Relaxed surfaces of LiV3O8 (P21/m)

Miller indices refer to the conventional cell with roughly a = 6.7 Å, b = 3.6 Å, c = 12.0 Å, beta = 107.8°. A slab's termination, or an adsorbate's site, needn't be the most stable one. Unless it was free, the lattice is the bulk crystal's, which may come from another functional.

A (100) slab (8 Li, 64 O and 24 V atoms), relaxed in r2SCAN:
96
Lattice="7.0951 0 0 0 11.9472 0 0 0 27.3202" pbc="T T F"
Li 4.429 2.477 7.658
Li 6.226 6.818 7.715
O 2.837 1.379 7.759
O 6.041 1.395 7.763
O 0.714 5.782 7.974
O 4.616 5.782 7.97
O 2.677 10.823 8.668
O 6.201 10.83 8.669
O 6.217 8.22 9.009
V 2.672 0.557 9.125
V 6.205 0.581 9.132
O 2.657 8.199 9.053
O 0.896 3.478 9.304
O 4.43 3.471 9.269
V 0.882 5.168 9.455
V 4.454 5.178 9.456
O 0.888 0.653 9.621
O 4.441 0.604 9.748
V 6.212 9.525 9.947
O 2.673 5.401 9.961
V 2.664 9.491 9.957
O 6.207 5.321 10.095
O 4.446 9.847 10.404
O 0.885 9.86 10.401
O 2.669 2.106 10.561
O 6.206 2.118 10.553
O 4.446 6.622 10.845
O 0.886 6.605 10.862
V 4.436 2.449 11.045
V 0.896 2.49 10.995
O 6.214 11.347 11.246
O 2.662 11.362 11.257
V 2.665 6.772 11.427
V 6.212 6.763 11.473
O 2.665 8.472 11.705
O 6.219 8.467 11.7
V 0.892 11.409 11.818
V 4.436 11.413 11.806
O 0.902 3.78 11.93
O 4.423 3.785 11.917
O 0.881 1.142 12.266
O 4.447 1.152 12.32
O 2.685 6.053 12.866
O 6.205 6.067 12.924
O 4.433 10.529 13.137
O 0.884 10.548 13.166
Li 2.745 9.181 13.646
Li 6.309 9.198 13.633
Li 0.786 4.839 13.687
Li 4.35 4.856 13.674
O 2.662 3.508 14.183
O 6.211 3.489 14.154
O 0.891 7.97 14.396
O 4.41 7.984 14.454
O 2.648 0.938 15
O 6.214 0.947 15.055
O 2.672 10.252 15.403
O 6.193 10.257 15.39
V 2.659 2.624 15.514
V 6.203 2.628 15.502
O 0.876 5.57 15.621
O 4.43 5.565 15.615
V 0.883 7.274 15.848
V 4.43 7.265 15.893
O 0.881 2.69 16.075
O 4.433 2.675 16.063
V 6.199 11.547 16.326
V 2.66 11.588 16.275
O 2.649 7.415 16.475
O 6.209 7.432 16.458
O 0.889 11.919 16.767
O 4.426 11.931 16.759
O 2.649 4.19 16.916
O 6.21 4.177 16.92
O 0.888 8.716 17.226
V 0.883 4.512 17.373
V 4.431 4.546 17.363
O 4.422 8.636 17.359
O 2.655 1.486 17.572
O 6.207 1.437 17.699
V 2.641 8.859 17.864
V 6.213 8.869 17.866
O 6.199 10.559 18.016
O 2.665 10.566 18.051
V 0.89 1.509 18.188
V 4.423 1.533 18.195
O 0.878 5.817 18.312
O 4.438 5.838 18.267
O 0.894 3.207 18.651
O 4.418 3.214 18.652
O 6.381 8.255 19.346
O 2.479 8.255 19.35
O 1.054 0.694 19.558
O 4.259 0.711 19.561
Li 0.869 7.219 19.605
Li 2.666 11.56 19.662

A (20-1) slab (8 Li, 64 O and 24 V atoms), relaxed in r2SCAN:
96
Lattice="3.5476 0 0 0 22.7142 0 0 0 29.3558" pbc="T T F"
O 2.661 8.064 7.344
O 2.661 13.476 7.499
O 2.661 10.775 7.625
Li 0.887 14.367 7.742
O 0.887 6.026 8.467
V 2.661 9.103 8.534
V 2.661 12.212 8.557
O 0.887 17.571 8.812
O 0.887 9.368 9.023
V 2.661 6.166 9.07
O 0.887 12.199 9.064
O 0.887 15.016 9.499
O 2.661 7.66 9.918
V 0.887 16.681 10.104
O 2.661 5.029 10.22
O 2.661 10.612 10.231
O 2.661 13.36 10.367
O 2.661 19.73 10.571
O 2.661 2.342 10.748
O 2.661 16.681 10.713
Li 0.887 3.812 10.821
V 0.887 10.517 10.824
V 0.887 13.655 10.882
O 2.661 22.377 10.93
O 0.887 11.982 11.731
V 2.661 1.145 11.827
O 0.887 17.718 11.828
V 2.661 20.721 11.792
O 0.887 9.311 11.871
Li 2.661 7.869 11.995
O 0.887 14.64 12.128
O 0.887 6.557 12.296
O 0.887 20.958 12.331
O 0.887 1.065 12.392
V 2.661 17.687 12.444
O 0.887 3.932 12.763
O 2.661 19.248 13.183
V 0.887 5.479 13.497
O 2.661 2.252 13.624
O 2.661 16.607 13.64
O 2.661 22.175 13.574
O 2.661 8.439 13.971
O 2.661 5.474 14.097
Li 0.887 15.254 14.116
V 0.887 22.048 14.1
V 0.887 2.429 14.175
O 2.661 13.788 14.21
O 2.661 11.076 14.318
O 0.887 0.839 15.038
O 0.887 20.841 15.146
V 2.661 9.486 15.181
Li 2.661 19.375 15.24
O 0.887 6.441 15.259
V 2.661 12.581 15.256
O 0.887 3.476 15.385
O 0.887 9.663 15.732
O 0.887 18.022 15.716
O 0.887 12.454 15.781
V 2.661 6.436 15.859
O 0.887 15.382 16.173
O 2.661 7.983 16.593
V 0.887 16.942 16.911
O 2.661 10.849 16.964
O 2.661 13.671 17.025
O 2.661 5.358 17.06
O 2.661 19.989 17.228
Li 0.887 4.046 17.361
O 2.661 2.604 17.485
V 0.887 10.77 17.529
O 2.661 16.912 17.528
V 0.887 13.908 17.564
O 2.661 22.647 17.625
O 0.887 12.252 18.426
V 2.661 1.398 18.532
Li 2.661 8.103 18.535
V 2.661 20.974 18.474
O 0.887 9.573 18.608
O 0.887 17.948 18.643
O 0.887 14.899 18.785
O 0.887 21.269 18.988
O 0.887 1.303 19.125
O 0.887 6.886 19.136
V 2.661 17.949 19.252
O 0.887 4.255 19.438
O 2.661 19.613 19.857
O 2.661 2.547 20.333
V 0.887 5.749 20.285
O 2.661 22.43 20.291
O 2.661 17.058 20.544
V 0.887 2.812 20.822
V 0.887 22.417 20.799
O 2.661 5.889 20.888
Li 2.661 20.262 21.614
O 0.887 1.14 21.731
O 0.887 21.153 21.857
O 0.887 3.851 22.012

A (102) slab (6 Li, 48 O and 18 V atoms), relaxed in r2SCAN with the first 32 atoms held:
72
Lattice="3.5476 0 0 0 20.5444 0 0 0 27.9009" pbc="T T F"
O 2.661 16.718 11.526
O 0.887 18.868 11.531
V 0.887 0.422 11.63
O 2.661 11.835 12.129
O 0.887 14.292 12.072
V 2.661 5.161 12.57
O 2.661 7.259 12.669
O 0.887 9.409 12.674
V 0.887 7.818 12.803
O 0.887 5.562 12.963
O 0.887 0.604 13.219
O 2.661 3.554 13.275
Li 0.887 11.339 13.44
O 2.661 18.598 13.41
V 0.887 14.615 13.649
O 0.887 16.609 13.889
O 2.661 15.101 14.012
V 2.661 17.095 14.252
O 0.887 13.112 14.491
Li 2.661 20.371 14.46
O 0.887 7.612 14.626
O 2.661 10.562 14.682
O 2.661 5.604 14.938
V 2.661 3.348 15.098
O 2.661 1.757 15.226
O 0.887 3.907 15.232
V 0.887 6.005 15.331
O 2.661 17.418 15.829
O 0.887 19.875 15.772
V 2.661 10.744 16.271
O 2.661 12.843 16.37
O 0.887 14.992 16.375
O 2.661 19.838 7.248
O 0.887 8.333 8.394
O 2.661 1.743 8.774
V 2.661 20.155 8.775
O 0.887 3.804 8.92
O 0.887 0.091 9.204
V 0.887 2.244 9.24
O 2.661 18.577 9.587
O 2.661 12.771 9.712
V 0.887 8.863 9.878
Li 0.887 5.637 10.067
O 0.887 10.845 10.138
O 2.661 9.341 10.199
V 2.661 11.362 10.522
O 0.887 7.403 10.885
O 0.887 2.139 10.964
O 2.661 4.972 10.961
O 2.661 0.126 11.241
Li 2.661 13.835 11.232
V 2.661 18.293 11.377
V 0.887 13.418 16.523
O 0.887 11.04 16.66
Li 0.887 17.876 16.669
O 0.887 6.194 16.94
O 2.661 9.027 16.937
O 2.661 3.764 17.016
V 0.887 20.349 17.379
O 0.887 1.825 17.702
O 2.661 0.322 17.763
Li 2.661 5.529 17.833
V 2.661 2.303 18.022
O 0.887 18.939 18.189
O 0.887 13.133 18.314
V 2.661 8.922 18.661
O 2.661 11.075 18.697
O 2.661 7.363 18.981
O 0.887 9.423 19.127
V 0.887 11.555 19.126
O 2.661 2.834 19.507
O 0.887 11.872 20.653

A (001) slab (2 Li, 16 O and 6 V atoms), relaxed in r2SCAN with the first 9 atoms held:
24
Lattice="3.5476 0 0 0 6.6983 0 0 0 25.483" pbc="T T F"
O 2.661 4.634 11.016
O 2.661 0.563 11.269
V 0.887 1.114 11.375
O 0.887 6.009 12.452
O 0.887 2.144 12.599
V 2.661 5.47 12.649
O 2.661 4.214 13.635
Li 2.661 2.182 14.063
O 2.661 0.124 14.167
O 0.887 2.145 7.161
O 2.661 0.479 8.295
V 0.887 1.154 8.369
O 2.661 4.302 8.378
V 2.661 5.447 9.443
O 0.887 6.069 9.546
O 0.887 2.094 9.87
O 0.887 2.373 15.461
O 0.887 5.497 15.679
V 2.661 6.023 15.688
V 0.887 3.622 16.542
O 2.661 4.257 16.533
O 2.661 0.444 16.88
Li 0.887 1.174 17.25
O 0.887 2.905 17.995

A (100) slab (12 Li, 96 O and 36 V atoms), relaxed in r2SCAN with the first 60 atoms held:
144
Lattice="7.0951 0 0 0 11.9472 0 0 0 33.6841" pbc="T T F"
O 2.661 6.036 12.921
O 6.208 6.036 12.921
O 0.887 10.582 13.183
O 4.434 10.582 13.183
Li 0.887 4.834 13.644
Li 4.434 4.834 13.644
Li 2.661 9.203 13.676
Li 6.208 9.203 13.676
O 2.661 3.455 14.137
O 6.208 3.455 14.137
O 0.887 8.001 14.399
O 4.434 8.001 14.399
O 2.661 0.916 15.055
O 6.208 0.916 15.055
V 2.661 2.614 15.497
V 6.208 2.614 15.497
O 2.661 10.243 15.473
O 6.208 10.243 15.473
O 0.887 5.575 15.567
O 4.434 5.575 15.567
V 0.887 7.277 15.838
V 4.434 7.277 15.838
O 0.887 2.685 16.054
O 4.434 2.685 16.054
O 2.661 7.433 16.424
O 6.208 7.433 16.424
V 2.661 11.572 16.358
V 6.208 11.572 16.358
O 0.887 11.927 16.809
O 4.434 11.927 16.809
O 2.661 4.199 16.875
O 6.208 4.199 16.875
V 0.887 4.555 17.326
V 4.434 4.555 17.326
O 0.887 8.694 17.261
O 4.434 8.694 17.261
O 2.661 1.494 17.63
O 6.208 1.494 17.63
V 2.661 8.85 17.847
V 6.208 8.85 17.847
O 2.661 10.551 18.117
O 6.208 10.551 18.117
V 0.887 1.566 18.187
V 4.434 1.566 18.187
O 0.887 5.884 18.211
O 4.434 5.884 18.211
O 0.887 3.264 18.629
O 4.434 3.264 18.629
O 2.661 8.126 19.285
O 6.208 8.126 19.285
O 0.887 0.724 19.547
O 4.434 0.724 19.547
Li 0.887 6.924 20.008
Li 4.434 6.924 20.008
Li 2.661 11.292 20.04
Li 6.208 11.292 20.04
O 2.661 5.545 20.501
O 6.208 5.545 20.501
O 0.887 10.09 20.763
O 4.434 10.09 20.763
Li 4.424 2.459 7.658
Li 6.221 6.824 7.745
O 2.832 1.358 7.757
O 6.036 1.373 7.76
O 0.724 5.806 7.991
O 4.595 5.81 7.993
O 2.675 10.81 8.692
O 6.193 10.816 8.695
V 2.669 0.548 9.131
V 6.2 0.571 9.137
O 2.656 8.195 9.088
O 6.208 8.213 9.053
O 0.891 3.486 9.291
O 4.428 3.479 9.255
V 0.881 5.175 9.465
V 4.445 5.184 9.47
O 0.884 0.648 9.627
O 4.436 0.604 9.753
O 2.668 5.395 9.993
V 2.66 9.486 9.991
V 6.205 9.521 9.986
O 6.203 5.336 10.094
O 4.439 9.847 10.444
O 0.881 9.859 10.431
O 2.666 2.111 10.55
O 6.202 2.121 10.541
O 0.886 6.605 10.885
O 4.436 6.613 10.884
V 0.891 2.497 10.98
V 4.432 2.457 11.029
O 2.661 11.372 11.276
O 6.207 11.355 11.265
V 2.659 6.758 11.476
V 6.21 6.762 11.487
O 2.657 8.459 11.744
O 6.212 8.466 11.735
V 0.888 11.427 11.829
V 4.432 11.431 11.83
O 0.898 3.794 11.906
O 4.425 3.8 11.892
O 0.877 1.165 12.265
O 4.443 1.177 12.319
O 2.652 3.003 21.365
O 6.218 3.015 21.419
O 2.671 0.38 21.792
O 6.197 0.386 21.778
V 2.663 4.695 21.854
V 6.207 4.7 21.855
O 0.883 7.661 21.949
O 4.438 7.667 21.941
V 0.885 9.365 22.197
V 4.436 9.369 22.208
O 0.888 4.772 22.419
O 4.434 4.755 22.408
V 2.663 1.723 22.655
V 6.204 1.683 22.704
O 2.659 9.514 22.8
O 6.209 9.522 22.799
O 0.893 2.059 23.143
O 4.43 2.069 23.134
O 2.656 6.28 23.24
O 6.214 6.267 23.253
O 0.892 10.791 23.59
V 0.89 6.606 23.698
V 4.435 6.641 23.693
O 4.427 10.731 23.691
O 2.659 3.575 23.931
O 6.211 3.531 24.057
V 2.65 10.943 24.214
V 6.214 10.952 24.219
O 2.667 0.701 24.429
O 6.204 0.694 24.393
V 0.896 3.609 24.547
V 4.427 3.632 24.553
O 0.887 7.914 24.631
O 4.439 7.932 24.597
O 0.902 5.311 24.989
O 4.42 5.317 24.992
O 2.5 10.316 25.691
O 6.371 10.321 25.693
O 1.059 2.806 25.924
O 4.263 2.822 25.927
Li 0.874 9.303 25.939
Li 2.671 1.72 26.026
